Relaxed surfaces of Ni4Nb2O9 (Pbcn)

Miller indices refer to the conventional cell with roughly a = 8.8 Å, b = 5.1 Å, c = 14.3 Å. A slab's termination, or an adsorbate's site, needn't be the most stable one. Unless it was free, the lattice is the bulk crystal's, which may come from another functional.

A (100) slab (8 Nb, 16 Ni and 36 O atoms), relaxed in r2SCAN:
60
Lattice="5.0562 0 0 0 14.3162 0 0 0 22.0893" pbc="T T F"
O 4.024 1.148 7.332
O 1.032 8.306 7.332
O 3.838 5.733 7.544
O 1.218 12.891 7.544
Ni 2.515 0.026 7.613
O 0.684 3.553 7.559
Ni 2.541 7.184 7.613
O 4.372 10.711 7.559
Ni 2.336 4.475 7.683
Ni 2.721 11.633 7.683
Nb 4.988 2.083 8.546
Nb 0.068 9.241 8.546
O 1.531 5.963 8.799
O 3.526 13.121 8.799
O 1.62 1.198 8.902
O 3.461 3.534 8.904
O 3.436 8.356 8.902
O 1.595 10.692 8.904
Nb 4.883 5.081 9.073
Nb 0.174 12.239 9.073
O 0.62 3.582 10.152
O 4.436 10.741 10.152
Ni 2.58 0.041 10.339
O 4.147 1.359 10.315
Ni 2.408 2.649 10.329
Ni 2.476 7.199 10.339
O 0.91 8.517 10.315
Ni 2.648 9.807 10.329
O 4.119 6.103 10.383
O 0.937 13.261 10.383
O 1.591 6.103 11.707
O 3.466 13.261 11.707
Ni 0.052 0.041 11.75
O 1.619 1.359 11.774
Ni 4.937 2.649 11.76
Ni 5.004 7.199 11.75
O 3.438 8.517 11.774
Ni 0.12 9.807 11.76
O 3.148 3.582 11.937
O 1.908 10.741 11.937
Nb 2.354 5.081 13.016
Nb 2.702 12.239 13.016
O 4.148 1.198 13.187
O 0.933 3.534 13.185
O 0.908 8.356 13.187
O 4.123 10.692 13.185
O 4.059 5.963 13.291
O 0.998 13.121 13.291
Nb 2.46 2.083 13.544
Nb 2.596 9.241 13.544
Ni 4.864 4.475 14.406
Ni 0.192 11.633 14.406
Ni 5.043 0.026 14.476
O 3.213 3.553 14.53
O 1.31 5.733 14.545
Ni 0.013 7.184 14.476
O 1.844 10.711 14.53
O 3.746 12.891 14.545
O 1.496 1.148 14.757
O 3.56 8.306 14.757

A (100) slab with H added as an adsorbate (1 H, 8 Nb, 16 Ni and 36 O atoms, net moment 1 μB), relaxed in r2SCAN with the first 30 atoms held:
61
Lattice="5.0562 0 0 0 14.3162 0 0 0 22.0893" pbc="T T F"
O 4.024 1.148 6.082
O 1.032 8.306 6.082
O 0.684 3.553 6.309
O 3.838 5.733 6.294
O 4.372 10.711 6.309
O 1.218 12.891 6.294
Ni 2.515 0.026 6.363
Ni 2.336 4.475 6.433
Ni 2.541 7.184 6.363
Ni 2.721 11.633 6.433
Nb 4.988 2.083 7.296
Nb 0.068 9.241 7.296
O 1.531 5.963 7.549
O 3.526 13.121 7.549
O 1.62 1.198 7.652
O 3.461 3.534 7.654
O 3.436 8.356 7.652
O 1.595 10.692 7.654
Nb 4.883 5.081 7.823
Nb 0.174 12.239 7.823
O 0.62 3.582 8.902
O 4.436 10.741 8.902
Ni 2.58 0.041 9.089
O 4.147 1.359 9.065
Ni 2.408 2.649 9.079
O 4.119 6.103 9.133
Ni 2.476 7.199 9.089
O 0.91 8.517 9.065
Ni 2.648 9.807 9.079
O 0.937 13.261 9.133
O 1.579 1.284 10.5
Ni 4.921 2.615 10.535
O 1.647 6.119 10.485
Ni 5.021 7.238 10.518
O 3.405 8.517 10.513
Ni 0.082 9.797 10.505
O 3.407 13.251 10.466
Ni 0.008 14.274 10.497
O 1.847 10.764 10.629
O 3.117 3.499 10.824
Nb 2.209 5.009 11.824
Nb 2.617 12.187 11.755
O 4.149 1.139 11.91
O 0.825 8.379 11.929
O 4.054 10.689 11.905
O 0.904 13.099 11.997
Nb 2.373 1.82 12.226
O 0.968 3.348 12.152
Nb 2.507 9.218 12.271
Ni 4.688 7.108 12.904
O 0.844 5.606 13.038
Ni 4.684 4.304 13.119
O 3.424 5.626 13.136
Ni 0.104 11.605 13.148
O 1.782 10.756 13.231
Ni 4.954 14.249 13.247
O 3.655 12.861 13.311
O 1.499 0.945 13.518
O 3.391 8.349 13.545
O 3.367 3.038 13.593
H 2.871 3.37 14.35

A (100) slab with H added as an adsorbate (1 H, 8 Nb, 16 Ni and 36 O atoms, net moment 1 μB), relaxed in r2SCAN with the first 30 atoms held:
61
Lattice="5.0562 0 0 0 14.3162 0 0 0 22.0893" pbc="T T F"
O 4.024 1.148 6.082
O 1.032 8.306 6.082
O 0.684 3.553 6.309
O 3.838 5.733 6.294
O 4.372 10.711 6.309
O 1.218 12.891 6.294
Ni 2.515 0.026 6.363
Ni 2.336 4.475 6.433
Ni 2.541 7.184 6.363
Ni 2.721 11.633 6.433
Nb 4.988 2.083 7.296
Nb 0.068 9.241 7.296
O 1.531 5.963 7.549
O 3.526 13.121 7.549
O 1.62 1.198 7.652
O 3.461 3.534 7.654
O 3.436 8.356 7.652
O 1.595 10.692 7.654
Nb 4.883 5.081 7.823
Nb 0.174 12.239 7.823
O 0.62 3.582 8.902
O 4.436 10.741 8.902
Ni 2.58 0.041 9.089
O 4.147 1.359 9.065
Ni 2.408 2.649 9.079
O 4.119 6.103 9.133
Ni 2.476 7.199 9.089
O 0.91 8.517 9.065
Ni 2.648 9.807 9.079
O 0.937 13.261 9.133
O 3.489 13.195 10.415
Ni 0.036 0.023 10.492
O 1.582 1.398 10.474
Ni 4.907 2.645 10.511
O 1.721 6.082 10.533
Ni 0.01 7.263 10.453
O 3.393 8.51 10.49
Ni 0.035 9.823 10.538
O 1.823 10.746 10.669
O 3.065 3.492 10.766
Nb 2.603 12.257 11.737
O 4.071 1.083 11.926
Nb 2.207 4.954 11.889
O 1.162 13.472 11.907
O 0.774 8.299 11.976
O 4.029 10.676 11.95
O 0.838 3.401 12.095
Nb 2.428 1.884 12.241
Nb 2.453 9.289 12.273
Ni 4.652 7.107 12.921
Ni 4.575 4.401 13.018
O 0.755 5.692 12.987
O 3.383 5.766 13.241
O 3.173 3.24 13.277
O 1.669 10.696 13.257
Ni 0 11.506 13.346
O 3.629 12.755 13.335
Ni 5.013 14.003 13.297
O 3.461 8.352 13.438
O 1.389 1.017 13.746
H 1.291 1.553 14.54

A (100) slab with H added as an adsorbate (1 H, 8 Nb, 16 Ni and 36 O atoms, net moment 1 μB), relaxed in r2SCAN with the first 30 atoms held:
61
Lattice="5.0562 0 0 0 14.3162 0 0 0 22.0893" pbc="T T F"
O 4.024 1.148 6.082
O 1.032 8.306 6.082
O 0.684 3.553 6.309
O 3.838 5.733 6.294
O 4.372 10.711 6.309
O 1.218 12.891 6.294
Ni 2.515 0.026 6.363
Ni 2.336 4.475 6.433
Ni 2.541 7.184 6.363
Ni 2.721 11.633 6.433
Nb 4.988 2.083 7.296
Nb 0.068 9.241 7.296
O 1.531 5.963 7.549
O 3.526 13.121 7.549
O 1.62 1.198 7.652
O 3.461 3.534 7.654
O 3.436 8.356 7.652
O 1.595 10.692 7.654
Nb 4.883 5.081 7.823
Nb 0.174 12.239 7.823
O 0.62 3.582 8.902
O 4.436 10.741 8.902
Ni 2.58 0.041 9.089
O 4.147 1.359 9.065
Ni 2.408 2.649 9.079
O 4.119 6.103 9.133
Ni 2.476 7.199 9.089
O 0.91 8.517 9.065
Ni 2.648 9.807 9.079
O 0.937 13.261 9.133
O 1.625 6.073 10.437
Ni 5.029 0.088 10.461
O 1.642 1.365 10.505
Ni 4.998 2.662 10.515
Ni 5.028 7.163 10.504
O 3.467 8.5 10.501
Ni 0.148 9.785 10.523
O 3.334 13.271 10.532
O 3.205 3.573 10.659
O 1.959 10.723 10.702
Nb 2.419 5.084 11.748
O 1.003 3.555 11.914
O 0.928 8.276 11.872
Nb 2.794 12.112 11.872
O 4.259 1.168 11.993
O 4.124 5.953 12.015
O 4.183 10.595 12.062
Nb 2.58 2.103 12.246
Nb 2.646 9.087 12.299
Ni 0.366 14.276 12.924
Ni 0.438 11.596 13.002
O 4.253 12.887 12.974
O 3.278 3.577 13.245
Ni 4.941 4.484 13.153
O 1.63 12.958 13.238
O 1.368 5.754 13.28
Ni 0.105 7.151 13.304
O 1.854 10.477 13.277
O 1.559 1.22 13.428
O 3.629 8.155 13.502
H 0.764 7.833 14.362

A (100) slab with H added as an adsorbate (1 H, 8 Nb, 16 Ni and 36 O atoms, net moment 1 μB), relaxed in r2SCAN with the first 30 atoms held:
61
Lattice="5.0562 0 0 0 14.3162 0 0 0 22.0893" pbc="T T F"
O 4.024 1.148 6.082
O 1.032 8.306 6.082
O 0.684 3.553 6.309
O 3.838 5.733 6.294
O 4.372 10.711 6.309
O 1.218 12.891 6.294
Ni 2.515 0.026 6.363
Ni 2.336 4.475 6.433
Ni 2.541 7.184 6.363
Ni 2.721 11.633 6.433
Nb 4.988 2.083 7.296
Nb 0.068 9.241 7.296
O 1.531 5.963 7.549
O 3.526 13.121 7.549
O 1.62 1.198 7.652
O 3.461 3.534 7.654
O 3.436 8.356 7.652
O 1.595 10.692 7.654
Nb 4.883 5.081 7.823
Nb 0.174 12.239 7.823
O 0.62 3.582 8.902
O 4.436 10.741 8.902
Ni 2.58 0.041 9.089
O 4.147 1.359 9.065
Ni 2.408 2.649 9.079
O 4.119 6.103 9.133
Ni 2.476 7.199 9.089
O 0.91 8.517 9.065
Ni 2.648 9.807 9.079
O 0.937 13.261 9.133
O 3.435 13.236 10.427
Ni 0.027 0.016 10.498
O 1.597 1.34 10.508
Ni 4.914 2.635 10.532
O 1.724 6.115 10.53
Ni 0.026 7.239 10.462
O 3.409 8.534 10.519
Ni 0.044 9.82 10.53
O 1.858 10.719 10.64
O 3.106 3.577 10.692
Nb 2.61 12.227 11.704
O 4.153 1.108 11.946
Nb 2.26 4.951 11.875
O 0.9 13.103 11.924
O 0.785 8.324 11.986
O 4.07 10.734 11.96
O 0.872 3.443 12.07
Nb 2.452 9.265 12.249
Nb 2.431 1.922 12.304
Ni 4.67 7.129 12.923
Ni 4.615 4.456 12.997
O 0.794 5.75 12.966
O 3.415 5.809 13.245
O 1.66 10.73 13.193
Ni 0.06 11.732 13.245
O 3.196 3.342 13.271
O 3.625 12.849 13.271
Ni 5.042 14.214 13.295
O 3.467 8.388 13.44
O 1.524 0.979 13.538
H 0.644 12.584 14.313

A (100) slab with H added as an adsorbate (1 H, 8 Nb, 16 Ni and 36 O atoms, net moment 1 μB), relaxed in r2SCAN with the first 30 atoms held:
61
Lattice="5.0562 0 0 0 14.3162 0 0 0 22.0893" pbc="T T F"
O 4.024 1.148 6.082
O 1.032 8.306 6.082
O 0.684 3.553 6.309
O 3.838 5.733 6.294
O 4.372 10.711 6.309
O 1.218 12.891 6.294
Ni 2.515 0.026 6.363
Ni 2.336 4.475 6.433
Ni 2.541 7.184 6.363
Ni 2.721 11.633 6.433
Nb 4.988 2.083 7.296
Nb 0.068 9.241 7.296
O 1.531 5.963 7.549
O 3.526 13.121 7.549
O 1.62 1.198 7.652
O 3.461 3.534 7.654
O 3.436 8.356 7.652
O 1.595 10.692 7.654
Nb 4.883 5.081 7.823
Nb 0.174 12.239 7.823
O 0.62 3.582 8.902
O 4.436 10.741 8.902
Ni 2.58 0.041 9.089
O 4.147 1.359 9.065
Ni 2.408 2.649 9.079
O 4.119 6.103 9.133
Ni 2.476 7.199 9.089
O 0.91 8.517 9.065
Ni 2.648 9.807 9.079
O 0.937 13.261 9.133
Ni 5.047 0.092 10.425
Ni 0.158 9.84 10.422
O 1.634 1.318 10.486
Ni 4.967 2.655 10.515
O 1.627 6.16 10.533
O 3.421 13.304 10.495
O 1.877 10.783 10.583
O 3.181 3.575 10.685
Ni 4.985 7.104 10.681
O 3.532 8.528 10.656
Nb 2.684 12.12 11.708
Nb 2.44 5.077 11.805
O 4.254 10.929 11.757
O 4.224 1.183 11.906
O 0.987 3.46 11.936
O 4.121 5.965 12.173
Nb 2.502 2.047 12.264
O 1.004 12.679 12.465
Nb 3.245 9.135 12.588
Ni 0.545 10.846 12.975
Ni 0.551 7.251 13.083
Ni 4.904 4.394 13.184
Ni 0.065 14.231 13.159
O 3.268 3.452 13.281
O 1.387 5.488 13.333
O 1.617 0.976 13.445
O 2.301 7.874 13.384
O 4.933 9.076 13.423
O 2.323 10.633 13.352
O 3.555 13.151 13.372
H 2.854 13.636 13.828

A (100) slab (8 Nb, 16 Ni and 36 O atoms, net moment 2 μB), relaxed in r2SCAN with the first 30 atoms held:
60
Lattice="5.0562 0 0 0 14.3162 0 0 0 22.0893" pbc="T T F"
O 4.024 1.148 6.082
O 1.032 8.306 6.082
O 0.684 3.553 6.309
O 3.838 5.733 6.294
O 4.372 10.711 6.309
O 1.218 12.891 6.294
Ni 2.515 0.026 6.363
Ni 2.336 4.475 6.433
Ni 2.541 7.184 6.363
Ni 2.721 11.633 6.433
Nb 4.988 2.083 7.296
Nb 0.068 9.241 7.296
O 1.531 5.963 7.549
O 3.526 13.121 7.549
O 1.62 1.198 7.652
O 3.461 3.534 7.654
O 3.436 8.356 7.652
O 1.595 10.692 7.654
Nb 4.883 5.081 7.823
Nb 0.174 12.239 7.823
O 0.62 3.582 8.902
O 4.436 10.741 8.902
Ni 2.58 0.041 9.089
O 4.147 1.359 9.065
Ni 2.408 2.649 9.079
O 4.119 6.103 9.133
Ni 2.476 7.199 9.089
O 0.91 8.517 9.065
Ni 2.648 9.807 9.079
O 0.937 13.261 9.133
O 1.573 6.089 10.439
Ni 0.054 0.037 10.501
O 1.625 1.359 10.527
Ni 4.94 2.646 10.515
Ni 5.006 7.209 10.498
O 3.436 8.526 10.525
Ni 0.12 9.812 10.512
O 3.463 13.262 10.455
O 3.151 3.588 10.668
O 1.905 10.744 10.688
Nb 2.356 5.071 11.745
Nb 2.7 12.245 11.769
O 4.157 1.195 11.929
O 0.909 8.357 11.941
O 4.121 10.701 11.931
O 0.94 3.506 11.961
O 0.988 13.122 12.033
O 3.989 6.038 12.06
Nb 2.468 2.076 12.296
Nb 2.594 9.249 12.295
Ni 4.858 4.521 13.102
Ni 5.051 0.031 13.229
O 3.259 3.563 13.237
Ni 5.052 7.206 13.238
Ni 0.187 11.64 13.157
O 1.259 5.717 13.254
O 1.841 10.721 13.281
O 3.741 12.905 13.295
O 1.523 1.132 13.514
O 3.557 8.341 13.529

A (100) slab (8 Nb, 16 Ni and 36 O atoms), relaxed in HSE06+D4 with the first 30 atoms held:
60
Lattice="5.0562 0 0 0 14.3162 0 0 0 22.0893" pbc="T T F"
O 4.024 1.148 6.082
O 1.032 8.306 6.082
O 0.684 3.553 6.309
O 3.838 5.733 6.294
O 4.372 10.711 6.309
O 1.218 12.891 6.294
Ni 2.515 0.026 6.363
Ni 2.336 4.475 6.433
Ni 2.541 7.184 6.363
Ni 2.721 11.633 6.433
Nb 4.988 2.083 7.296
Nb 0.068 9.241 7.296
O 1.531 5.963 7.549
O 3.526 13.121 7.549
O 1.62 1.198 7.652
O 3.461 3.534 7.654
O 3.436 8.356 7.652
O 1.595 10.692 7.654
Nb 4.883 5.081 7.823
Nb 0.174 12.239 7.823
O 0.62 3.582 8.902
O 4.436 10.741 8.902
Ni 2.58 0.041 9.089
O 4.147 1.359 9.065
Ni 2.408 2.649 9.079
O 4.119 6.103 9.133
Ni 2.476 7.199 9.089
O 0.91 8.517 9.065
Ni 2.648 9.807 9.079
O 0.937 13.261 9.133
Ni 0.043 0.045 10.49
O 1.615 1.36 10.53
Ni 4.931 2.662 10.505
O 1.595 6.089 10.462
Ni 5.013 7.203 10.49
O 3.441 8.519 10.53
Ni 0.125 9.82 10.505
O 3.461 13.247 10.462
O 3.14 3.59 10.692
O 1.916 10.748 10.692
Nb 2.35 5.079 11.765
Nb 2.706 12.237 11.765
O 4.124 1.209 11.928
O 0.947 3.535 11.925
O 0.932 8.368 11.928
O 4.109 10.693 11.925
O 4.029 5.952 12.063
O 1.028 13.11 12.063
Nb 2.449 2.092 12.268
Nb 2.607 9.25 12.268
Ni 4.864 4.449 13.145
Ni 0.192 11.607 13.145
Ni 5.04 0.043 13.2
Ni 0.016 7.202 13.2
O 3.196 3.548 13.261
O 1.306 5.725 13.274
O 1.86 10.706 13.261
O 3.75 12.884 13.274
O 1.501 1.174 13.484
O 3.555 8.332 13.484

A (100) slab with H added as an adsorbate (1 H, 8 Nb, 16 Ni and 36 O atoms, net moment 1 μB), relaxed in HSE06+D4 with the first 30 atoms held:
61
Lattice="5.0562 0 0 0 14.3162 0 0 0 22.0893" pbc="T T F"
O 4.024 1.148 6.082
O 1.032 8.306 6.082
O 0.684 3.553 6.309
O 3.838 5.733 6.294
O 4.372 10.711 6.309
O 1.218 12.891 6.294
Ni 2.515 0.026 6.363
Ni 2.336 4.475 6.433
Ni 2.541 7.184 6.363
Ni 2.721 11.633 6.433
Nb 4.988 2.083 7.296
Nb 0.068 9.241 7.296
O 1.531 5.963 7.549
O 3.526 13.121 7.549
O 1.62 1.198 7.652
O 3.461 3.534 7.654
O 3.436 8.356 7.652
O 1.595 10.692 7.654
Nb 4.883 5.081 7.823
Nb 0.174 12.239 7.823
O 0.62 3.582 8.902
O 4.436 10.741 8.902
Ni 2.58 0.041 9.089
O 4.147 1.359 9.065
Ni 2.408 2.649 9.079
O 4.119 6.103 9.133
Ni 2.476 7.199 9.089
O 0.91 8.517 9.065
Ni 2.648 9.807 9.079
O 0.937 13.261 9.133
O 1.581 6.095 10.445
O 1.577 1.274 10.507
Ni 4.898 2.621 10.519
Ni 5.042 7.279 10.521
O 3.421 8.526 10.518
Ni 0.117 9.829 10.502
O 3.412 13.245 10.476
Ni 0.009 14.268 10.503
O 1.882 10.797 10.637
O 3.095 3.48 10.852
Nb 2.131 5.012 11.78
Nb 2.639 12.192 11.767
O 4.107 1.151 11.924
O 0.916 8.438 11.905
O 4.073 10.699 11.901
O 0.96 13.109 12.042
O 0.916 3.352 12.075
Nb 2.363 1.866 12.187
Nb 2.588 9.228 12.264
O 3.617 5.639 12.618
Ni 4.871 7.106 12.911
O 1.844 10.757 13.227
Ni 0.143 11.569 13.15
Ni 4.752 4.287 13.292
O 1.044 5.54 13.252
O 3.693 12.851 13.306
Ni 4.962 14.283 13.255
O 1.491 1.04 13.503
O 3.453 8.31 13.493
O 3.275 3.119 13.609
H 2.759 3.327 14.39
